Relaxed crystal structures

Cu2SnTe2Se (Imm2), relaxed in r2SCAN+rVV10:
{"group": "Imm2", "cell": {"a": 4.288, "b": 12.689, "c": 5.828}, "sites": [["Cu", "4d", 0, 0.3383, 0], ["Sn", "2a", 0, 0, 0.0068], ["Te", "4d", 0, 0.1782, 0.7318], ["Se", "2b", 0, 0.5, 0.7846]]}

Cu2SiTe2Se (Imm2), relaxed in r2SCAN+rVV10:
{"group": "Imm2", "cell": {"a": 4.142, "b": 12.233, "c": 5.643}, "sites": [["Cu", "4d", 0, 0.3429, 0], ["Si", "2a", 0, 0, 0.0109], ["Te", "4d", 0, 0.1676, 0.7545], ["Se", "2b", 0, 0.5, 0.745]]}

Ag2GeTe2Se (Imm2), relaxed in r2SCAN+rVV10:
{"group": "Imm2", "cell": {"a": 4.313, "b": 12.931, "c": 6.191}, "sites": [["Ag", "4d", 0, 0.3474, 0], ["Ge", "2a", 0, 0, 0.0051], ["Te", "4d", 0, 0.1642, 0.7682], ["Se", "2b", 0, 0.5, 0.7193]]}

Au2GeTe2Se (Imm2), relaxed in r2SCAN+rVV10:
{"group": "Imm2", "cell": {"a": 4.464, "b": 12.883, "c": 5.859}, "sites": [["Au", "4d", 0, 0.3415, 0], ["Ge", "2a", 0, 0, 0.0144], ["Te", "4d", 0, 0.1645, 0.7497], ["Se", "2b", 0, 0.5, 0.7225]]}

Au2SiTe2Se (Imm2), relaxed in r2SCAN+rVV10:
{"group": "Imm2", "cell": {"a": 4.302, "b": 12.676, "c": 6.001}, "sites": [["Au", "4d", 0, 0.3438, 0], ["Si", "2a", 0, 0, 0.0098], ["Te", "4d", 0, 0.1617, 0.7627], ["Se", "2b", 0, 0.5, 0.7099]]}

Ag2GeTe2Se (Imm2), relaxed in r2SCAN:
{"group": "Imm2", "cell": {"a": 4.332, "b": 13.028, "c": 6.239}, "sites": [["Ag", "4d", 0, 0.346, 0], ["Ge", "2a", 0, 0, 0.0062], ["Te", "4d", 0, 0.1633, 0.7692], ["Se", "2b", 0, 0.5, 0.7208]]}
